Relaxed structures from a DFT study of a free-standing (111) film of 5 cation layers cut from monoclinic (P21/c) Hf0.5Zr0.5O2; Hf and Zr in alternate planes, with 2 H2O taken up on each face per 49 Å² cell

They can include metastable forms, forms that only their symmetry keeps from distorting, and reference structures, such as a clean host or a free molecule. Many lattices were held, and may come from another functional. Learned potentials proposed many of the starting structures, and made any amorphous part.

A film (8 H, 10 Hf, 44 O and 10 Zr atoms), relaxed in r2SCAN+rVV10:
72
Lattice="7.2949 0 0 -3.1298 6.7151 0 0 0 30.3" pbc="T T F"
H 3.518 4.793 6.976
H -1.564 3.733 7.513
O 4.125 4.551 7.681
O -0.63 3.54 7.77
H -1.999 5.697 7.875
H -0.551 2.553 8
O -1.196 6.132 8.273
O 1.657 5.441 8.639
O -0.329 1.157 8.672
O 3.484 2.004 8.932
Zr 5.147 0.619 9.4
Zr 1.651 1.131 9.409
Hf 3.222 4.154 9.516
Hf -0.128 4.731 9.547
O 1.284 3.204 9.911
O 5.232 4.212 10.108
O 0.047 6.611 10.449
O 3.057 5.914 10.653
O 5.518 1.622 11.145
O 1.085 0.981 11.397
O 3.273 3.313 11.542
O -0.112 4.386 11.748
Zr 5.255 3.41 12.093
Zr 1.397 2.955 12.237
Hf 6.518 0.229 12.384
Hf -0.485 6.469 12.488
O -2.382 5.513 12.821
O 1.492 6.54 13.001
O -0.477 2.204 13.233
O 2.371 1.487 13.513
O 1.885 3.971 13.938
O 4.663 3.245 14.189
O -0.412 5.559 14.415
O 3.453 6.682 14.606
Zr -2.337 5.21 15.045
Zr 1.556 5.694 15.001
Hf 2.82 2.542 15.217
Hf 6.216 2.052 15.259
O 4.314 1.089 15.645
O 0.899 2.176 15.809
O 3.111 4.491 16.096
O -1.362 3.767 16.329
O -1.848 6.25 16.752
O 0.952 5.527 17.045
O 6.291 1.188 17.218
O 2.854 2.258 17.432
Zr 0.962 1.28 17.77
Zr 4.39 0.806 17.875
Hf -0.915 4.797 18.025
Hf 2.521 4.328 18.167
O 0.583 3.387 18.516
O 4.506 4.425 18.691
O 2.523 0.04 18.883
O 2.297 6.112 19.107
O 4.758 1.823 19.603
O 0.431 1.13 19.826
O 2.55 3.518 20.131
O -0.818 4.568 20.36
Zr 0.599 3.025 20.735
Hf 5.765 0.409 20.835
Zr 4.547 3.6 20.762
Hf -1.174 6.62 20.845
O 4.276 5.778 21.335
O 0.817 6.592 21.548
O 6.119 2.288 21.638
O 1.703 1.591 21.992
H 1.052 5.217 22.263
H 2.494 2.03 22.404
O 1.131 4.235 22.516
O 3.639 3.216 22.616
H 2.065 4.038 22.775
H 4.248 2.984 23.324

A film (8 H, 10 Hf, 44 O and 10 Zr atoms), relaxed in r2SCAN+rVV10:
72
Lattice="7.2949 0 0 -3.1298 6.7151 0 0 0 30.3" pbc="T T F"
H 3.526 4.796 7.002
H -1.555 3.736 7.539
O 4.133 4.554 7.708
O -0.621 3.543 7.797
H -1.992 5.7 7.902
H -0.542 2.557 8.027
O -1.188 6.134 8.3
O -0.32 1.161 8.7
O 1.665 5.445 8.667
O 3.493 2.007 8.96
Zr 5.157 0.623 9.428
Zr 1.661 1.134 9.436
Hf 3.23 4.158 9.543
Hf -0.12 4.734 9.574
O 1.292 3.207 9.938
O 5.24 4.214 10.135
O 0.055 6.613 10.476
O 3.068 5.919 10.679
O 5.524 1.624 11.175
O 1.093 0.984 11.424
O 3.28 3.319 11.57
O -0.105 4.388 11.776
Zr 5.262 3.413 12.121
Zr 1.405 2.957 12.263
Hf 6.526 0.231 12.413
Hf -0.477 6.47 12.515
O -2.373 5.516 12.85
O 1.502 6.537 13.027
O -0.469 2.206 13.263
O 2.382 1.489 13.538
O 1.889 3.969 13.967
O 4.671 3.248 14.218
O -0.404 5.565 14.444
O 3.462 6.683 14.636
Zr 1.567 5.694 15.027
Zr -2.326 5.214 15.078
Hf 2.829 2.542 15.242
Hf 6.224 2.054 15.288
O 4.325 1.088 15.67
O 0.908 2.175 15.839
O 3.119 4.489 16.123
O -1.348 3.772 16.355
O -1.844 6.256 16.785
O 0.96 5.532 17.071
O 6.295 1.195 17.256
O 2.867 2.252 17.453
Zr 0.97 1.292 17.803
Zr 4.393 0.796 17.898
Hf -0.901 4.794 18.056
Hf 2.534 4.315 18.195
O 0.596 3.395 18.55
O 4.521 4.416 18.716
O 2.527 0.044 18.914
O 2.302 6.097 19.142
O 4.759 1.792 19.645
O 0.425 1.116 19.862
O 2.585 3.468 20.131
O -0.825 4.583 20.398
Hf 5.849 0.424 20.831
Zr 0.639 3.084 20.844
Zr 4.558 3.564 20.788
Hf -1.237 6.619 20.856
O 4.261 5.769 21.37
O 0.828 6.596 21.612
O 6.145 2.272 21.662
O 1.733 1.562 22.028
H 0.957 5.669 22.064
H 2.524 2.009 22.441
O 1.119 4.258 22.448
O 3.705 3.137 22.635
H 1.977 4.06 22.861
H 4.343 2.854 23.298

A film (8 H, 10 Hf, 44 O and 10 Zr atoms), relaxed in r2SCAN+rVV10:
72
Lattice="7.2949 0 0 -3.1298 6.7151 0 0 0 30.3" pbc="T T F"
H 3.444 4.91 7.001
H -1.44 3.691 7.422
O 4.075 4.621 7.666
O -0.586 3.495 7.84
H -2.019 5.705 7.845
H -0.453 2.131 8.184
O -1.218 6.152 8.246
O -0.326 1.164 8.604
O 1.64 5.459 8.62
O 3.509 2.01 8.905
Zr 5.083 0.607 9.404
Zr 1.713 1.133 9.398
Hf 3.221 4.183 9.493
Hf -0.153 4.68 9.454
O 1.301 3.192 9.881
O 5.208 4.255 10.11
O 0.06 6.623 10.415
O 3.06 5.944 10.613
O 5.523 1.635 11.112
O 1.091 0.979 11.367
O 3.269 3.322 11.521
O -0.114 4.382 11.715
Zr 5.252 3.424 12.068
Zr 1.393 2.959 12.208
Hf 6.523 0.239 12.362
Hf -0.483 6.461 12.457
O -2.385 5.52 12.8
O 1.497 6.537 12.966
O -0.477 2.202 13.208
O 2.375 1.483 13.484
O 1.881 3.969 13.914
O 4.664 3.248 14.165
O -0.411 5.56 14.386
O 3.452 6.683 14.583
Zr -2.336 5.211 15.022
Zr 1.558 5.693 14.974
Hf 6.216 2.053 15.236
Hf 2.819 2.539 15.187
O 4.315 1.088 15.619
O 0.901 2.171 15.783
O 3.112 4.49 16.07
O -1.357 3.77 16.303
O -1.849 6.249 16.729
O 0.953 5.527 17.019
O 6.291 1.192 17.195
O 2.855 2.256 17.407
Zr 0.963 1.279 17.747
Zr 4.39 0.805 17.85
Hf -0.913 4.796 18.001
Hf 2.524 4.326 18.142
O 0.586 3.386 18.491
O 4.509 4.42 18.666
O 2.525 0.038 18.859
O 2.301 6.111 19.082
O 4.756 1.819 19.581
O 0.433 1.128 19.802
O 2.552 3.517 20.108
O -0.817 4.565 20.336
Zr 0.601 3.023 20.711
Zr 4.549 3.597 20.738
Hf 5.767 0.406 20.811
Hf -1.172 6.617 20.822
O 4.279 5.776 21.311
O 0.819 6.587 21.525
O 6.121 2.285 21.614
O 1.706 1.589 21.968
H 1.054 5.214 22.24
H 2.497 2.028 22.379
O 1.132 4.231 22.494
O 3.642 3.213 22.592
H 2.066 4.034 22.753
H 4.251 2.979 23.299
